Relaxed structures from a DFT study of SiBr4 adsorbed on bare W(110)

They can include metastable forms and reference structures, such as a clean host or a free molecule. Learned potentials proposed many of the starting structures, and made any amorphous part.

A slab (Br4SiW64), relaxed in r2SCAN+rVV10 with the first 32 atoms held:
69
Lattice="10.9511 0 0 -3.6504 10.3248 0 0 0 28" pbc="T T F"
W 0.913 1.291 5
W 3.65 1.291 5
W 6.388 1.291 5
W 9.126 1.291 5
W 0 3.872 5
W 2.738 3.872 5
W 5.476 3.872 5
W 8.213 3.872 5
W -0.913 6.453 5
W 1.825 6.453 5
W 4.563 6.453 5
W 7.301 6.453 5
W -1.825 9.034 5
W 0.913 9.034 5
W 3.65 9.034 5
W 6.388 9.034 5
W 0 0 7.235
W 2.738 0 7.235
W 5.476 0 7.235
W 8.213 0 7.235
W -0.913 2.581 7.235
W 1.825 2.581 7.235
W 4.563 2.581 7.235
W 7.301 2.581 7.235
W -1.825 5.162 7.235
W 0.913 5.162 7.235
W 3.65 5.162 7.235
W 6.388 5.162 7.235
W -2.738 7.744 7.235
W 0 7.744 7.235
W 2.738 7.744 7.235
W 5.476 7.744 7.235
W 1.849 6.471 9.438
W 0.892 1.298 9.495
W 3.629 1.304 9.485
W 6.381 1.287 9.472
W 9.118 1.27 9.461
W -0.006 3.88 9.474
W 2.736 3.876 9.506
W 5.459 3.868 9.467
W 8.216 3.869 9.487
W 7.317 6.445 9.485
W -0.92 6.464 9.483
W 4.576 6.459 9.473
W 0.91 9.046 9.467
W 3.644 9.03 9.462
W 6.394 9.031 9.489
W -1.826 9.054 9.46
W 2.725 0.015 11.63
W 5.471 0.013 11.627
W 7.244 2.606 11.615
W 6.402 5.152 11.646
W 0.927 5.266 11.616
W 2.725 7.731 11.611
W 5.429 7.747 11.618
W -0.007 7.776 11.621
W 4.528 10.323 11.65
W 4.59 2.547 11.664
W 9.995 2.549 11.705
W 1.788 2.63 11.75
W 3.647 5.188 11.687
W -2.73 7.752 11.669
W -3.596 10.265 11.665
W -1.78 5.116 11.766
Si -0.049 4.015 13.453
Br 9.609 0.768 13.734
Br 3.47 3.468 13.8
Br 7.723 6.162 13.763
Br -0.017 3.901 15.679

A slab (Br4SiW64), relaxed in r2SCAN+rVV10 with the first 32 atoms held:
69
Lattice="10.9511 0 0 -3.6504 10.3248 0 0 0 28" pbc="T T F"
W 0.913 1.291 5
W 3.65 1.291 5
W 6.388 1.291 5
W 9.126 1.291 5
W 0 3.872 5
W 2.738 3.872 5
W 5.476 3.872 5
W 8.213 3.872 5
W -0.913 6.453 5
W 1.825 6.453 5
W 4.563 6.453 5
W 7.301 6.453 5
W -1.825 9.034 5
W 0.913 9.034 5
W 3.65 9.034 5
W 6.388 9.034 5
W 0 0 7.235
W 2.738 0 7.235
W 5.476 0 7.235
W 8.213 0 7.235
W -0.913 2.581 7.235
W 1.825 2.581 7.235
W 4.563 2.581 7.235
W 7.301 2.581 7.235
W -1.825 5.162 7.235
W 0.913 5.162 7.235
W 3.65 5.162 7.235
W 6.388 5.162 7.235
W -2.738 7.744 7.235
W 0 7.744 7.235
W 2.738 7.744 7.235
W 5.476 7.744 7.235
W 3.642 1.263 9.438
W 0.901 1.289 9.467
W 6.384 1.292 9.506
W 9.107 1.307 9.485
W -0.019 3.866 9.46
W 2.725 3.875 9.483
W 5.467 3.875 9.474
W 8.2 3.889 9.495
W -0.907 6.45 9.489
W 1.838 6.441 9.485
W 4.567 6.452 9.486
W 7.317 6.468 9.461
W -1.822 9.042 9.461
W 0.912 9.02 9.473
W 6.389 9.043 9.472
W 3.649 9.052 9.467
W 2.746 0.018 11.612
W 10.938 0.001 11.627
W 4.47 2.534 11.616
W 1.793 2.579 11.622
W 10.02 2.591 11.63
W 2.753 7.735 11.646
W -2.747 7.78 11.65
W -0.02 7.787 11.617
W 5.433 7.791 11.614
W 7.242 2.601 11.75
W -1.751 5.133 11.665
W 0.907 5.154 11.669
W 6.404 5.216 11.705
W 1.801 10.321 11.687
W 4.604 10.313 11.664
W 3.709 5.136 11.766
Si 5.325 3.869 13.453
Br 7.955 6.175 13.735
Br 7.013 0.736 13.802
Br 2.24 6.153 13.764
Br 5.44 3.883 15.678

A slab (Br4SiW64), relaxed in r2SCAN+rVV10 with the first 32 atoms held:
69
Lattice="10.9511 0 0 -3.6504 10.3248 0 0 0 28" pbc="T T F"
W 0.913 1.291 5
W 3.65 1.291 5
W 6.388 1.291 5
W 9.126 1.291 5
W 0 3.872 5
W 2.738 3.872 5
W 5.476 3.872 5
W 8.213 3.872 5
W -0.913 6.453 5
W 1.825 6.453 5
W 4.563 6.453 5
W 7.301 6.453 5
W -1.825 9.034 5
W 0.913 9.034 5
W 3.65 9.034 5
W 6.388 9.034 5
W 0 0 7.235
W 2.738 0 7.235
W 5.476 0 7.235
W 8.213 0 7.235
W -0.913 2.581 7.235
W 1.825 2.581 7.235
W 4.563 2.581 7.235
W 7.301 2.581 7.235
W -1.825 5.162 7.235
W 0.913 5.162 7.235
W 3.65 5.162 7.235
W 6.388 5.162 7.235
W -2.738 7.744 7.235
W 0 7.744 7.235
W 2.738 7.744 7.235
W 5.476 7.744 7.235
W 0.894 1.304 9.486
W 3.635 1.294 9.479
W 6.377 1.27 9.457
W 9.12 1.292 9.504
W -0.003 3.877 9.504
W 2.745 3.88 9.455
W 5.483 3.861 9.487
W 8.206 3.877 9.474
W 4.583 6.439 9.467
W 7.313 6.449 9.487
W -0.897 6.47 9.456
W 1.83 6.457 9.481
W -1.834 9.047 9.479
W 0.897 9.045 9.453
W 3.648 9.028 9.481
W 6.383 9.025 9.455
W 5.441 0.002 11.64
W 4.491 2.606 11.625
W 3.672 5.158 11.633
W 2.766 7.723 11.604
W 5.487 7.724 11.633
W -0.013 7.775 11.64
W 8.166 7.803 11.625
W -0.871 10.295 11.636
W 10.922 0.007 11.678
W 7.239 2.513 11.704
W 1.809 2.607 11.678
W 9.96 2.636 11.706
W 0.991 5.149 11.658
W -1.781 5.243 11.704
W 6.404 5.151 11.728
W 4.602 10.255 11.658
Si 8.051 3.986 13.46
Br 6.889 0.723 13.752
Br 0.42 1.639 13.752
Br -0.211 6.17 13.752
Br 8.228 3.862 15.675

A slab (Br4SiW64), relaxed in r2SCAN+rVV10 with the first 32 atoms held:
69
Lattice="10.9511 0 0 -3.6504 10.3248 0 0 0 28" pbc="T T F"
W 0.913 1.291 5
W 3.65 1.291 5
W 6.388 1.291 5
W 9.126 1.291 5
W 0 3.872 5
W 2.738 3.872 5
W 5.476 3.872 5
W 8.213 3.872 5
W -0.913 6.453 5
W 1.825 6.453 5
W 4.563 6.453 5
W 7.301 6.453 5
W -1.825 9.034 5
W 0.913 9.034 5
W 3.65 9.034 5
W 6.388 9.034 5
W 0 0 7.235
W 2.738 0 7.235
W 5.476 0 7.235
W 8.213 0 7.235
W -0.913 2.581 7.235
W 1.825 2.581 7.235
W 4.563 2.581 7.235
W 7.301 2.581 7.235
W -1.825 5.162 7.235
W 0.913 5.162 7.235
W 3.65 5.162 7.235
W 6.388 5.162 7.235
W -2.738 7.744 7.235
W 0 7.744 7.235
W 2.738 7.744 7.235
W 5.476 7.744 7.235
W -0.01 3.844 9.436
W 0.914 1.278 9.478
W 3.659 1.299 9.47
W 6.392 1.299 9.472
W 9.132 1.299 9.459
W 2.735 3.872 9.505
W 5.459 3.886 9.486
W 8.203 3.871 9.465
W 7.292 6.445 9.462
W -0.926 6.453 9.478
W 1.818 6.456 9.471
W 4.55 6.47 9.494
W -1.815 9.024 9.49
W 0.921 9.036 9.482
W 6.398 9.034 9.494
W 3.669 9.052 9.461
W 5.414 0.034 11.624
W 8.215 0.027 11.649
W -0.896 2.599 11.608
W 7.296 2.579 11.623
W 0.829 5.112 11.622
W 6.376 5.168 11.628
W 9.102 5.184 11.626
W -0.872 10.297 11.648
W 10.922 0.049 11.651
W 1.807 2.601 11.668
W 4.606 2.566 11.669
W -2.72 7.719 11.673
W 0.069 7.713 11.734
W 5.537 7.701 11.65
W 2.767 7.791 11.711
W 3.598 5.184 11.75
Si 1.673 6.455 13.454
Br 4.304 8.754 13.736
Br -2.347 9.415 13.73
Br 3.365 3.308 13.805
Br 1.792 6.46 15.679

A slab (Br4SiW64), relaxed in r2SCAN+rVV10 with the first 32 atoms held:
69
Lattice="10.9511 0 0 -3.6504 10.3248 0 0 0 28" pbc="T T F"
W 0.913 1.291 5
W 3.65 1.291 5
W 6.388 1.291 5
W 9.126 1.291 5
W 0 3.872 5
W 2.738 3.872 5
W 5.476 3.872 5
W 8.213 3.872 5
W -0.913 6.453 5
W 1.825 6.453 5
W 4.563 6.453 5
W 7.301 6.453 5
W -1.825 9.034 5
W 0.913 9.034 5
W 3.65 9.034 5
W 6.388 9.034 5
W 0 0 7.235
W 2.738 0 7.235
W 5.476 0 7.235
W 8.213 0 7.235
W -0.913 2.581 7.235
W 1.825 2.581 7.235
W 4.563 2.581 7.235
W 7.301 2.581 7.235
W -1.825 5.162 7.235
W 0.913 5.162 7.235
W 3.65 5.162 7.235
W 6.388 5.162 7.235
W -2.738 7.744 7.235
W 0 7.744 7.235
W 2.738 7.744 7.235
W 5.476 7.744 7.235
W 3.626 1.273 9.438
W 0.897 1.29 9.474
W 6.396 1.282 9.484
W 9.113 1.302 9.487
W 0.013 3.879 9.466
W 2.738 3.867 9.506
W 5.471 3.872 9.475
W 8.209 3.881 9.492
W 1.847 6.437 9.483
W 4.582 6.447 9.49
W -0.906 6.458 9.474
W 7.314 6.47 9.46
W -1.831 9.049 9.462
W 0.913 9.024 9.469
W 3.651 9.018 9.461
W 6.383 9.043 9.486
W 2.741 0.018 11.611
W 4.546 2.477 11.615
W 10.013 2.595 11.639
W -1.749 5.142 11.646
W 0.033 7.748 11.616
W 2.755 7.74 11.633
W -2.744 7.779 11.644
W 5.424 7.788 11.637
W -3.614 10.291 11.64
W 1.827 10.298 11.627
W 1.828 2.564 11.683
W 7.233 2.601 11.733
W 0.883 5.212 11.656
W 6.418 5.214 11.711
W 4.543 10.316 11.677
W 3.718 5.145 11.785
Si 5.447 3.777 13.447
Br 7.963 6.175 13.728
Br 8.693 1.608 13.757
Br 1.99 4.293 13.794
Br 5.539 3.801 15.674

A slab (Br4SiW64), relaxed in r2SCAN+rVV10 with the first 32 atoms held:
69
Lattice="10.9511 0 0 -3.6504 10.3248 0 0 0 28" pbc="T T F"
W 0.913 1.291 5
W 3.65 1.291 5
W 6.388 1.291 5
W 9.126 1.291 5
W 0 3.872 5
W 2.738 3.872 5
W 5.476 3.872 5
W 8.213 3.872 5
W -0.913 6.453 5
W 1.825 6.453 5
W 4.563 6.453 5
W 7.301 6.453 5
W -1.825 9.034 5
W 0.913 9.034 5
W 3.65 9.034 5
W 6.388 9.034 5
W 0 0 7.235
W 2.738 0 7.235
W 5.476 0 7.235
W 8.213 0 7.235
W -0.913 2.581 7.235
W 1.825 2.581 7.235
W 4.563 2.581 7.235
W 7.301 2.581 7.235
W -1.825 5.162 7.235
W 0.913 5.162 7.235
W 3.65 5.162 7.235
W 6.388 5.162 7.235
W -2.738 7.744 7.235
W 0 7.744 7.235
W 2.738 7.744 7.235
W 5.476 7.744 7.235
W -0.936 6.436 9.438
W 0.934 1.278 9.485
W 3.671 1.284 9.495
W 6.397 1.311 9.461
W 9.133 1.295 9.472
W 0.002 3.861 9.467
W 2.739 3.853 9.46
W 5.471 3.876 9.489
W 8.22 3.878 9.461
W 1.833 6.442 9.483
W 7.288 6.448 9.473
W 4.547 6.462 9.485
W -1.823 9.031 9.506
W 0.919 9.027 9.474
W 3.648 9.038 9.487
W 6.405 9.039 9.467
W -0.908 2.569 11.627
W 1.84 2.567 11.63
W 0.921 5.132 11.622
W -1.812 5.176 11.612
W 6.436 5.159 11.617
W -0.014 7.64 11.616
W 5.462 7.755 11.646
W 4.621 10.3 11.614
W 5.52 0.034 11.705
W 10.926 0.035 11.664
W 4.51 2.642 11.665
W 7.337 2.585 11.65
W 3.644 5.155 11.669
W 8.218 7.72 11.688
W -0.876 10.277 11.749
W 2.693 7.79 11.766
Si 0.961 8.891 13.453
Br 5.907 1.814 13.735
Br 4.141 6.745 13.764
Br -2.558 9.439 13.802
Br 0.931 9.006 15.678

A slab (Br4SiW64), relaxed in rev-vdW-DF2 with the first 32 atoms held:
69
Lattice="10.9873 0 0 -3.6624 10.3589 0 0 0 28.0924" pbc="T T F"
W 0.916 1.295 5.016
W 3.662 1.295 5.016
W 6.409 1.295 5.016
W 9.156 1.295 5.016
W 0 3.885 5.016
W 2.747 3.885 5.016
W 5.494 3.885 5.016
W 8.24 3.885 5.016
W -0.916 6.474 5.016
W 1.831 6.474 5.016
W 4.578 6.474 5.016
W 7.325 6.474 5.016
W -1.831 9.064 5.016
W 0.916 9.064 5.016
W 3.662 9.064 5.016
W 6.409 9.064 5.016
W 0 0 7.259
W 2.747 0 7.259
W 5.494 0 7.259
W 8.24 0 7.259
W -0.916 2.59 7.259
W 1.831 2.59 7.259
W 4.578 2.59 7.259
W 7.325 2.59 7.259
W -1.831 5.179 7.259
W 0.916 5.179 7.259
W 3.662 5.179 7.259
W 6.409 5.179 7.259
W -2.747 7.77 7.259
W 0 7.77 7.259
W 2.747 7.77 7.259
W 5.494 7.77 7.259
W 0.917 1.282 9.506
W 3.67 1.303 9.498
W 6.412 1.304 9.5
W 9.161 1.303 9.489
W -0.01 3.854 9.463
W 2.744 3.885 9.531
W 5.476 3.899 9.516
W 8.23 3.884 9.494
W -0.93 6.474 9.505
W 1.825 6.477 9.499
W 4.565 6.491 9.521
W 7.316 6.466 9.492
W -1.82 9.053 9.518
W 0.923 9.066 9.508
W 3.681 9.081 9.486
W 6.42 9.064 9.523
W -0.903 2.608 11.646
W 5.432 0.032 11.655
W 8.236 0.025 11.683
W 10.95 0.054 11.682
W 1.81 2.61 11.699
W 4.623 2.571 11.701
W 7.319 2.587 11.659
W 0.832 5.128 11.654
W 6.397 5.183 11.666
W 9.131 5.198 11.659
W -2.724 7.744 11.707
W 5.561 7.722 11.683
W 2.778 7.822 11.739
W -0.878 10.328 11.682
W 3.611 5.201 11.776
W 0.068 7.742 11.756
Si 1.676 6.482 13.497
Br 3.375 3.315 13.847
Br 4.335 8.767 13.785
Br -2.38 9.464 13.779
Br 1.769 6.501 15.744

A slab (Br4SiW64), relaxed in vdW-DF2 with the first 32 atoms held:
69
Lattice="11.2424 0 0 -3.7475 10.5994 0 0 0 28.7448" pbc="T T F"
W 0.937 1.325 5.133
W 3.747 1.325 5.133
W 6.558 1.325 5.133
W 9.369 1.325 5.133
W 0 3.975 5.133
W 2.811 3.975 5.133
W 5.622 3.975 5.133
W 8.431 3.975 5.133
W -0.937 6.625 5.133
W 1.873 6.625 5.133
W 4.684 6.625 5.133
W 7.495 6.625 5.133
W -1.874 9.274 5.133
W 0.937 9.274 5.133
W 3.747 9.274 5.133
W 6.558 9.274 5.133
W 0 0 7.428
W 2.811 0 7.428
W 5.622 0 7.428
W 8.431 0 7.428
W -0.937 2.65 7.428
W 1.873 2.65 7.428
W 4.684 2.65 7.428
W 7.495 2.65 7.428
W -1.874 5.299 7.428
W 0.937 5.299 7.428
W 3.747 5.299 7.428
W 6.558 5.299 7.428
W -2.811 7.95 7.428
W 0 7.95 7.428
W 2.811 7.95 7.428
W 5.622 7.95 7.428
W 0.937 1.312 9.732
W 3.753 1.332 9.727
W 6.558 1.337 9.723
W 9.371 1.331 9.714
W -0.011 3.942 9.683
W 5.604 3.986 9.739
W 8.42 3.974 9.717
W -0.949 6.621 9.728
W 1.868 6.629 9.728
W 7.486 6.619 9.717
W -1.861 9.261 9.746
W 0.947 9.276 9.727
W 3.77 9.294 9.711
W 6.569 9.274 9.749
W 2.807 3.974 9.759
W 4.671 6.639 9.751
W 5.557 0.03 11.92
W 7.49 2.648 11.933
W -0.921 2.667 11.916
W 0.852 5.238 11.94
W 6.541 5.308 11.937
W 9.342 5.317 11.929
W -0.893 10.554 11.949
W 8.421 0.033 11.958
W 11.201 0.062 11.952
W 4.73 2.636 11.991
W 1.848 2.674 11.969
W 3.706 5.332 12.034
W -2.781 7.915 11.983
W 0.072 7.921 12.025
W 5.696 7.899 11.958
W 2.838 8.004 12.021
Si 1.708 6.633 13.797
Br 4.531 8.992 14.193
Br -2.481 9.72 14.177
Br 3.45 3.252 14.272
Br 1.758 6.667 16.09
